Relaxed structures from a DFT study of RuH(PF3)4 adsorbed on Ru/Si-terminated CsCl-type RuSi(110)

They can include metastable forms and reference structures, such as a clean host or a free molecule. Learned potentials proposed many of the starting structures, and made any amorphous part.

A slab (F12HP4Ru57Si56), relaxed in rev-vdW-DF2 with the first 56 atoms held:
130
Lattice="14.3579 0 0 -4.786 11.8446 0 0 0 25" pbc="T T F"
Si 3.59 0 6
Si 10.768 0 6
Ru 1.196 0.846 6
Ru 8.375 0.846 6
Si 5.982 1.692 6
Si 13.161 1.692 6
Ru 3.59 2.538 6
Ru 10.768 2.538 6
Si 1.196 3.384 6
Si 8.375 3.384 6
Ru -1.196 4.23 6
Ru 5.982 4.23 6
Si 3.59 5.076 6
Si 10.768 5.076 6
Ru 1.196 5.922 6
Ru 8.375 5.922 6
Si -1.196 6.768 6
Si 5.982 6.768 6
Ru 3.59 7.614 6
Ru 10.768 7.614 6
Si 1.197 8.46 6
Si 8.375 8.46 6
Ru -1.196 9.306 6
Ru 5.982 9.306 6
Si -3.59 10.152 6
Si 3.59 10.152 6
Ru 1.197 10.999 6
Ru 8.375 10.999 6
Si 0 0 8.072
Si 7.179 0 8.072
Ru 4.786 0.846 8.072
Ru 11.965 0.846 8.072
Si 2.393 1.692 8.072
Si 9.572 1.692 8.072
Ru 0 2.538 8.072
Ru 7.179 2.538 8.072
Si 4.786 3.384 8.072
Si 11.965 3.384 8.072
Ru 2.393 4.23 8.072
Ru 9.572 4.23 8.072
Si 0 5.076 8.072
Si 7.179 5.076 8.072
Ru -2.393 5.922 8.072
Ru 4.786 5.922 8.072
Si 2.393 6.768 8.072
Si 9.572 6.768 8.072
Ru 0 7.614 8.072
Ru 7.179 7.614 8.072
Si -2.393 8.46 8.072
Si 4.786 8.46 8.072
Ru 2.393 9.306 8.072
Ru 9.572 9.306 8.072
Si 0 10.152 8.072
Si 7.179 10.152 8.072
Ru -2.393 10.999 8.072
Ru 4.786 10.999 8.072
Ru 1.208 0.823 10.107
Ru 8.366 0.841 10.087
Ru 3.609 2.505 10.111
Ru 10.763 2.529 10.086
Ru -1.206 4.231 10.079
Ru 5.976 4.226 10.087
Ru 1.196 5.922 10.071
Ru 8.373 5.921 10.084
Ru 3.598 7.611 10.079
Ru 10.769 7.617 10.087
Ru -1.216 9.323 10.107
Ru 5.985 9.315 10.087
Ru 1.171 11.026 10.111
Ru 8.383 11 10.087
Si 10.769 0 10.187
Si 5.994 1.7 10.212
Si 13.154 1.692 10.179
Si 1.193 3.391 10.174
Si 8.378 3.387 10.18
Si 3.594 5.082 10.179
Si 10.768 5.078 10.185
Si -1.199 6.761 10.178
Si 5.985 6.769 10.187
Si 1.204 8.455 10.174
Si 8.376 8.461 10.179
Si -3.591 10.15 10.215
Si 3.596 10.154 10.18
Si -1.209 11.835 10.214
Ru 11.972 0.842 12.125
Ru -0.012 2.548 12.103
Ru 7.206 2.561 12.128
Ru 2.397 4.242 12.102
Ru 9.579 4.231 12.12
Ru -2.392 5.927 12.125
Ru 4.79 5.921 12.127
Ru 0.003 7.602 12.102
Ru 7.182 7.62 12.119
Ru 2.405 9.302 12.102
Ru 9.558 9.293 12.128
Ru 4.782 11.005 12.127
Ru 4.778 0.839 12.231
Si 2.382 1.704 12.22
Si 0.005 10.138 12.224
Ru -2.36 11.022 12.227
Si 7.192 0.009 12.258
Si 9.593 1.696 12.299
Si 4.8 3.399 12.265
Si 11.96 3.387 12.291
Si 0.001 5.075 12.284
Si 7.191 5.096 12.304
Si 2.398 6.771 12.285
Si 9.568 6.753 12.305
Si -2.402 8.452 12.258
Si 4.793 8.462 12.29
Si 7.164 10.154 12.298
Si 9.567 11.837 12.256
H 4.827 0.861 14.036
Ru -1.183 11.815 15.049
F 0.739 1.883 15.103
F -0.296 8.486 15.097
F 2.721 3.26 15.194
F 1.649 9.917 15.179
P 2.266 1.781 15.465
F -3.013 9.029 15.531
P 0.102 9.965 15.454
F -4.408 10.978 15.536
P -2.906 10.579 15.798
F 6.44 0.538 16.633
P 4.906 0.898 16.604
F 5.056 2.466 16.643
F 2.063 1.936 17.028
F 0.191 9.723 17.018
F -3.012 10.498 17.374
F 4.594 0.667 18.126

A slab (F12HP4Ru57Si56), relaxed in rev-vdW-DF2 with the first 56 atoms held:
130
Lattice="14.3579 0 0 -4.786 11.8446 0 0 0 25" pbc="T T F"
Si 3.59 0 6
Si 10.768 0 6
Ru 1.196 0.846 6
Ru 8.375 0.846 6
Si 5.982 1.692 6
Si 13.161 1.692 6
Ru 3.59 2.538 6
Ru 10.768 2.538 6
Si 1.196 3.384 6
Si 8.375 3.384 6
Ru -1.196 4.23 6
Ru 5.982 4.23 6
Si 3.59 5.076 6
Si 10.768 5.076 6
Ru 1.196 5.922 6
Ru 8.375 5.922 6
Si -1.196 6.768 6
Si 5.982 6.768 6
Ru 3.59 7.614 6
Ru 10.768 7.614 6
Si 1.197 8.46 6
Si 8.375 8.46 6
Ru -1.196 9.306 6
Ru 5.982 9.306 6
Si -3.59 10.152 6
Si 3.59 10.152 6
Ru 1.197 10.999 6
Ru 8.375 10.999 6
Si 0 0 8.072
Si 7.179 0 8.072
Ru 4.786 0.846 8.072
Ru 11.965 0.846 8.072
Si 2.393 1.692 8.072
Si 9.572 1.692 8.072
Ru 0 2.538 8.072
Ru 7.179 2.538 8.072
Si 4.786 3.384 8.072
Si 11.965 3.384 8.072
Ru 2.393 4.23 8.072
Ru 9.572 4.23 8.072
Si 0 5.076 8.072
Si 7.179 5.076 8.072
Ru -2.393 5.922 8.072
Ru 4.786 5.922 8.072
Si 2.393 6.768 8.072
Si 9.572 6.768 8.072
Ru 0 7.614 8.072
Ru 7.179 7.614 8.072
Si -2.393 8.46 8.072
Si 4.786 8.46 8.072
Ru 2.393 9.306 8.072
Ru 9.572 9.306 8.072
Si 0 10.152 8.072
Si 7.179 10.152 8.072
Ru -2.393 10.999 8.072
Ru 4.786 10.999 8.072
Ru 1.189 0.845 10.087
Ru 8.4 0.819 10.11
Ru 3.587 2.529 10.087
Ru 10.787 2.521 10.107
Ru -1.198 4.227 10.087
Ru 5.973 4.234 10.079
Ru 1.198 5.923 10.084
Ru 8.376 5.923 10.071
Ru 3.596 7.618 10.087
Ru 10.778 7.613 10.079
Ru -1.191 9.316 10.086
Ru 5.963 9.339 10.111
Ru 1.206 11.004 10.087
Ru 8.364 11.021 10.107
Si 3.588 0 10.187
Si 10.781 0.009 10.214
Si 5.976 1.69 10.18
Si 13.163 1.694 10.215
Si 1.195 3.384 10.179
Si 8.368 3.389 10.174
Si 3.586 5.075 10.187
Si 10.771 5.084 10.178
Si -1.196 6.766 10.185
Si 5.978 6.762 10.179
Si 1.194 8.457 10.18
Si 8.379 8.454 10.174
Si 3.578 10.144 10.212
Si -3.582 10.153 10.179
Ru 4.789 0.84 12.127
Ru 7.167 2.542 12.102
Ru 0.013 2.551 12.128
Ru 2.39 4.224 12.119
Ru 9.569 4.243 12.102
Ru 4.782 5.923 12.126
Ru 11.964 5.917 12.125
Ru -0.007 7.614 12.12
Ru 7.175 7.603 12.102
Ru 2.366 9.284 12.127
Ru 9.584 9.296 12.103
Ru -2.4 11.003 12.125
Ru 11.931 0.822 12.228
Si 9.566 1.706 12.223
Si 7.189 10.141 12.22
Ru 4.793 11.005 12.23
Si 0.004 0.007 12.256
Si 2.408 1.69 12.298
Si 4.779 3.383 12.29
Si 11.973 3.392 12.258
Si 0.004 5.092 12.305
Si 7.174 5.074 12.285
Si 2.381 6.748 12.304
Si 9.571 6.769 12.284
Si 4.771 8.445 12.264
Si -2.389 8.457 12.291
Si -0.021 10.149 12.299
Si 2.379 11.836 12.258
H 4.744 10.981 14.035
Ru 10.756 0.021 15.049
F 9.872 3.352 15.097
F 8.829 9.948 15.102
F 7.926 1.922 15.18
F 6.845 8.574 15.188
F 13.983 0.854 15.531
P 9.472 1.873 15.455
F 12.59 2.804 15.527
P 7.302 10.052 15.462
P 12.482 1.254 15.794
F 4.514 9.373 16.645
P 4.667 10.94 16.606
F 3.134 11.304 16.638
F 9.385 2.117 17.018
F 7.504 9.894 17.026
F 12.59 1.336 17.371
F 4.982 11.171 18.127

A slab (F12HP4Ru57Si56), relaxed in rev-vdW-DF2 with the first 56 atoms held:
130
Lattice="14.3579 0 0 -4.786 11.8446 0 0 0 25" pbc="T T F"
Si 3.59 0 6
Si 10.768 0 6
Ru 1.196 0.846 6
Ru 8.375 0.846 6
Si 5.982 1.692 6
Si 13.161 1.692 6
Ru 3.59 2.538 6
Ru 10.768 2.538 6
Si 1.196 3.384 6
Si 8.375 3.384 6
Ru -1.196 4.23 6
Ru 5.982 4.23 6
Si 3.59 5.076 6
Si 10.768 5.076 6
Ru 1.196 5.922 6
Ru 8.375 5.922 6
Si -1.196 6.768 6
Si 5.982 6.768 6
Ru 3.59 7.614 6
Ru 10.768 7.614 6
Si 1.197 8.46 6
Si 8.375 8.46 6
Ru -1.196 9.306 6
Ru 5.982 9.306 6
Si -3.59 10.152 6
Si 3.59 10.152 6
Ru 1.197 10.999 6
Ru 8.375 10.999 6
Si 0 0 8.072
Si 7.179 0 8.072
Ru 4.786 0.846 8.072
Ru 11.965 0.846 8.072
Si 2.393 1.692 8.072
Si 9.572 1.692 8.072
Ru 0 2.538 8.072
Ru 7.179 2.538 8.072
Si 4.786 3.384 8.072
Si 11.965 3.384 8.072
Ru 2.393 4.23 8.072
Ru 9.572 4.23 8.072
Si 0 5.076 8.072
Si 7.179 5.076 8.072
Ru -2.393 5.922 8.072
Ru 4.786 5.922 8.072
Si 2.393 6.768 8.072
Si 9.572 6.768 8.072
Ru 0 7.614 8.072
Ru 7.179 7.614 8.072
Si -2.393 8.46 8.072
Si 4.786 8.46 8.072
Ru 2.393 9.306 8.072
Ru 9.572 9.306 8.072
Si 0 10.152 8.072
Si 7.179 10.152 8.072
Ru -2.393 10.999 8.072
Ru 4.786 10.999 8.072
Ru 8.382 0.842 10.078
Ru 1.206 0.852 10.082
Ru 10.768 2.546 10.088
Ru 3.573 2.573 10.118
Ru -1.197 4.231 10.084
Ru 5.956 4.256 10.117
Ru 1.208 5.898 10.094
Ru 8.365 5.917 10.084
Ru 3.612 7.598 10.094
Ru 10.765 7.601 10.084
Ru -1.205 9.306 10.084
Ru 5.986 9.311 10.084
Ru 1.194 10.995 10.076
Ru 8.382 11 10.085
Si 10.769 0 10.182
Si 5.988 1.683 10.182
Si 13.159 1.691 10.174
Si 1.198 3.388 10.201
Si 8.377 3.381 10.183
Si 3.578 5.094 10.231
Si 10.766 5.074 10.184
Si -1.201 6.772 10.182
Si 5.978 6.769 10.201
Si 1.199 8.457 10.182
Si 8.378 8.461 10.174
Si -3.586 10.153 10.183
Si 3.587 10.16 10.183
Si -1.196 11.841 10.184
Ru 4.797 0.834 12.115
Ru 11.961 0.845 12.116
Ru -0.019 2.525 12.108
Ru 7.187 2.518 12.114
Ru 9.561 4.24 12.125
Ru -2.388 5.912 12.123
Ru 0.012 7.62 12.114
Ru 7.19 7.634 12.109
Ru 2.388 9.294 12.114
Ru 9.585 9.297 12.116
Ru -2.4 11.005 12.125
Ru 4.791 11 12.121
Si 2.413 1.681 12.224
Ru 2.406 4.252 12.248
Si 0.007 5.099 12.196
Si 7.173 5.051 12.224
Ru 4.76 5.914 12.243
Si 4.763 8.471 12.197
Si 9.575 1.694 12.295
Si 4.801 3.364 12.28
Si 11.941 3.374 12.29
Si 9.59 6.772 12.276
Si -2.376 8.46 12.291
Si -0.004 10.152 12.292
Si 7.198 10.168 12.295
Si 2.397 11.827 12.299
Si 9.557 11.824 12.289
Si 2.379 6.787 12.5
H 2.424 6.726 14.377
F 6.773 6.492 14.85
F 1.252 2.519 14.858
Ru 3.348 5.428 14.973
F 0.049 4.629 15.074
F 5.152 8.293 15.085
P 1.513 4.052 15.174
P 5.238 6.722 15.18
F 4.172 2.219 15.612
F 6.12 3.622 15.614
P 4.569 3.721 15.869
F 1.441 3.772 16.757
P 2.577 6.495 16.764
F 5.536 6.692 16.76
F 1.022 6.64 16.918
F 2.945 8.012 16.929
F 4.612 3.661 17.44
F 2.918 6.007 18.212

A slab (F12HP4Ru57Si56), relaxed in rev-vdW-DF2 with the first 56 atoms held:
130
Lattice="14.3579 0 0 -4.786 11.8446 0 0 0 25" pbc="T T F"
Si 3.59 0 6
Si 10.768 0 6
Ru 1.196 0.846 6
Ru 8.375 0.846 6
Si 5.982 1.692 6
Si 13.161 1.692 6
Ru 3.59 2.538 6
Ru 10.768 2.538 6
Si 1.196 3.384 6
Si 8.375 3.384 6
Ru -1.196 4.23 6
Ru 5.982 4.23 6
Si 3.59 5.076 6
Si 10.768 5.076 6
Ru 1.196 5.922 6
Ru 8.375 5.922 6
Si -1.196 6.768 6
Si 5.982 6.768 6
Ru 3.59 7.614 6
Ru 10.768 7.614 6
Si 1.197 8.46 6
Si 8.375 8.46 6
Ru -1.196 9.306 6
Ru 5.982 9.306 6
Si -3.59 10.152 6
Si 3.59 10.152 6
Ru 1.197 10.999 6
Ru 8.375 10.999 6
Si 0 0 8.072
Si 7.179 0 8.072
Ru 4.786 0.846 8.072
Ru 11.965 0.846 8.072
Si 2.393 1.692 8.072
Si 9.572 1.692 8.072
Ru 0 2.538 8.072
Ru 7.179 2.538 8.072
Si 4.786 3.384 8.072
Si 11.965 3.384 8.072
Ru 2.393 4.23 8.072
Ru 9.572 4.23 8.072
Si 0 5.076 8.072
Si 7.179 5.076 8.072
Ru -2.393 5.922 8.072
Ru 4.786 5.922 8.072
Si 2.393 6.768 8.072
Si 9.572 6.768 8.072
Ru 0 7.614 8.072
Ru 7.179 7.614 8.072
Si -2.393 8.46 8.072
Si 4.786 8.46 8.072
Ru 2.393 9.306 8.072
Ru 9.572 9.306 8.072
Si 0 10.152 8.072
Si 7.179 10.152 8.072
Ru -2.393 10.999 8.072
Ru 4.786 10.999 8.072
Ru 1.231 0.783 10.138
Ru 8.376 0.837 10.09
Ru 3.588 2.508 10.115
Ru 10.761 2.531 10.081
Ru -1.202 4.236 10.074
Ru 5.971 4.219 10.078
Ru 1.198 5.935 10.078
Ru 8.371 5.917 10.081
Ru 3.587 7.622 10.1
Ru 10.772 7.609 10.081
Ru 5.978 9.311 10.08
Ru -1.237 9.356 10.142
Ru 1.186 11.003 10.098
Ru 8.371 11.003 10.08
Si 10.777 0.001 10.178
Si 5.99 1.7 10.18
Si 13.16 1.705 10.174
Si 1.2 3.397 10.18
Si 8.38 3.393 10.179
Si 3.589 5.073 10.186
Si 10.772 5.075 10.175
Si -1.193 6.764 10.187
Si 5.977 6.761 10.179
Si 8.358 8.447 10.168
Si 1.191 8.472 10.205
Si -3.617 10.13 10.174
Si 3.594 10.149 10.182
Si -1.189 11.837 10.212
Ru 11.98 0.866 12.119
Ru 0.005 2.557 12.105
Ru 7.205 2.554 12.103
Ru 9.595 4.244 12.118
Ru 2.377 4.252 12.122
Ru 4.801 5.904 12.123
Ru 11.952 5.916 12.125
Ru -0.01 7.61 12.123
Ru 7.16 7.605 12.116
Ru 2.405 9.317 12.144
Ru 9.533 9.273 12.094
Ru 4.818 10.999 12.113
Si 14.316 0.034 12.205
Ru 4.816 0.875 12.173
Si 9.612 1.728 12.233
Si 2.415 6.773 12.244
Si -2.389 8.415 12.209
Si 2.444 11.835 12.219
Si 2.395 1.717 12.275
Si 4.773 3.404 12.269
Si 11.981 3.393 12.328
Si -0.018 5.073 12.312
Si 7.197 5.087 12.307
Si 9.549 6.75 12.304
Si 4.78 8.448 12.273
Si 7.18 10.144 12.276
Ru -2.468 10.955 12.343
Si -0.007 10.163 12.48
H 5.379 0.884 13.856
Ru 1.403 11.154 14.4
P -2.972 10.708 14.498
F 10.249 9.648 14.855
F 0.459 7.97 15.013
F 4.686 11.084 14.986
F 1.203 0.049 15.341
F 8.627 1.444 15.367
F 2.799 8.286 15.399
P 1.471 9.145 15.351
P 3.31 11.796 15.362
F -1.939 10.183 15.582
F 3.658 1.042 15.727
P 5.057 0.373 16.005
F 5.763 1.676 16.558
F 1.216 9.143 16.91
F 3.41 11.554 16.924
F -0.057 11.559 17.392
